Relaxed structures: P63/mmc MoTe2(0001) on I41/amd GdVO4(100)

4 cells of MoTe2(0001) on 1 of GdVO4(100), with [1-100] along [001]; the film is strained by +2.9% and +0.9% in the plane and −1.2% along its normal. The learned potential PET-MAD placed the film on the substrate, for up to three pairs of terminations. DFT then relaxed up to 6 Å on each side of the interface, with the rest of the substrate held and the rest of the film rigid, and the same atoms of each slab alone.

The interface (12 Gd, 16 Mo, 48 O, 32 Te and 12 V atoms), relaxed in r2SCAN+rVV10:
120
Lattice="6.3167 0 0 0 7.1589 0 0 0 60.48" pbc="T T F"
O 5.899 0 6.643
O 5.159 3.576 6.642
O 3.599 1.302 7.774
O 1.143 2.271 7.773
V 0.002 3.577 7.827
O 1.143 4.884 7.769
O 3.602 5.85 7.772
V 4.741 7.156 7.829
Gd 3.21 3.575 7.959
Gd 1.531 7.156 7.958
O 5.246 3.579 9.2
O 5.814 7.153 9.202
O 2.688 3.58 10.125
O 2.052 7.155 10.126
V 3.167 0 11.431
O 4.253 1.313 11.44
O 0.488 2.265 11.44
V 1.573 3.579 11.43
Gd 4.745 3.579 11.417
O 0.484 4.891 11.441
O 4.253 5.845 11.445
Gd 6.313 7.158 11.419
O 2.066 0 12.729
O 2.671 3.579 12.729
O 5.83 0 13.677
O 5.225 3.579 13.677
Gd 1.579 0 14.993
V 4.737 0 14.993
O 3.646 1.316 14.993
O 1.092 2.263 14.993
V 0 3.579 14.993
Gd 3.158 3.579 14.993
O 1.092 4.895 14.993
O 3.646 5.843 14.993
O 5.83 0 16.309
O 5.225 3.579 16.309
O 2.066 0 17.256
O 2.671 3.579 17.256
Gd 0 0 18.572
V 3.158 0 18.572
O 4.25 1.316 18.572
O 0.487 2.263 18.572
V 1.579 3.579 18.572
Gd 4.737 3.579 18.572
O 0.487 4.895 18.572
O 4.25 5.843 18.572
O 2.066 0 19.888
O 2.671 3.579 19.888
O 5.83 0 20.836
O 5.225 3.579 20.836
V 4.744 0 22.149
O 3.657 1.312 22.143
O 1.085 2.268 22.139
V 6.316 3.58 22.145
O 1.085 4.891 22.139
O 3.657 5.847 22.142
Gd 1.589 0 22.155
Gd 3.154 3.58 22.151
O 5.838 0 23.468
O 5.222 3.58 23.464
O 2.089 0 24.4
O 2.663 3.58 24.394
Gd 0.025 0 25.692
V 1.594 3.579 25.748
Gd 4.726 3.579 25.68
V 3.154 0 25.757
O 4.284 1.309 25.832
O 0.465 2.27 25.813
O 0.465 4.889 25.814
O 4.284 5.85 25.832
O 2.019 0 26.972
O 2.731 3.579 26.961
Te 2.642 1.78 29.491
Te 5.795 3.578 29.457
Te 2.641 5.377 29.49
Te 5.816 7.158 29.464
Mo 4.742 1.787 31.232
Mo 1.588 3.579 31.239
Mo 4.739 5.369 31.233
Mo 1.589 7.156 31.255
Te 5.796 0 33.004
Te 2.654 1.793 33.013
Te 5.799 3.578 32.997
Te 2.652 5.364 33.016
Te 4.728 1.789 36.497
Te 1.569 3.578 36.497
Te 4.728 5.368 36.497
Te 1.569 7.158 36.497
Mo 2.626 1.788 38.272
Mo 5.784 3.577 38.272
Mo 2.626 5.367 38.272
Mo 5.784 7.157 38.272
Te 4.726 1.787 40.047
Te 1.568 3.577 40.047
Te 4.726 5.367 40.047
Te 1.568 7.156 40.047
Te 5.784 0.002 43.524
Te 2.626 1.792 43.524
Te 5.784 3.581 43.524
Te 2.626 5.371 43.524
Mo 1.568 0.002 45.3
Mo 4.726 1.791 45.3
Mo 1.568 3.581 45.3
Mo 4.726 5.371 45.3
Te 2.626 1.789 47.074
Te 5.785 3.578 47.074
Te 2.626 5.368 47.074
Te 5.785 7.158 47.074
Te 4.71 1.782 50.459
Te 1.551 3.572 50.459
Te 4.71 5.362 50.459
Te 1.551 7.151 50.459
Mo 2.61 1.785 52.229
Mo 5.769 3.575 52.229
Mo 2.61 5.364 52.229
Mo 5.769 7.154 52.229
Te 4.711 1.783 53.999
Te 1.553 3.573 53.999
Te 4.711 5.362 53.999
Te 1.553 7.152 53.999

The strained slab of P63/mmc MoTe2(0001) alone (16 Mo and 32 Te atoms), relaxed in r2SCAN+rVV10:
48
Lattice="6.3167 0 0 0 7.1589 0 0 0 38.4" pbc="T T F"
Te 2.672 1.78 6.988
Te 5.83 3.571 6.988
Te 2.672 5.36 6.988
Te 5.83 7.15 6.988
Mo 4.77 1.784 8.758
Mo 1.612 3.573 8.759
Mo 4.77 5.364 8.759
Mo 1.611 7.152 8.759
Te 2.671 1.783 10.53
Te 5.828 3.573 10.53
Te 2.671 5.363 10.53
Te 5.829 7.153 10.531
Te 4.749 1.778 13.91
Te 1.591 3.568 13.91
Te 4.749 5.358 13.91
Te 1.591 7.148 13.91
Mo 2.647 1.777 15.685
Mo 5.806 3.567 15.685
Mo 2.647 5.357 15.685
Mo 5.806 7.146 15.685
Te 4.748 1.777 17.46
Te 1.59 3.567 17.46
Te 4.748 5.356 17.46
Te 1.59 7.146 17.46
Te 2.647 1.782 20.937
Te 5.806 3.571 20.937
Te 2.647 5.361 20.937
Te 5.806 7.151 20.937
Mo 4.748 1.781 22.713
Mo 1.59 3.571 22.713
Mo 4.748 5.361 22.713
Mo 1.59 7.15 22.713
Te 2.648 1.779 24.488
Te 5.806 3.568 24.488
Te 2.648 5.358 24.488
Te 5.806 7.148 24.488
Te 4.731 1.772 27.872
Te 1.573 3.562 27.872
Te 4.731 5.352 27.872
Te 1.573 7.141 27.872
Mo 2.632 1.775 29.643
Mo 5.79 3.564 29.643
Mo 2.632 5.354 29.643
Mo 5.79 7.144 29.643
Te 4.733 1.773 31.412
Te 1.575 3.562 31.412
Te 4.733 5.352 31.412
Te 1.575 7.142 31.412
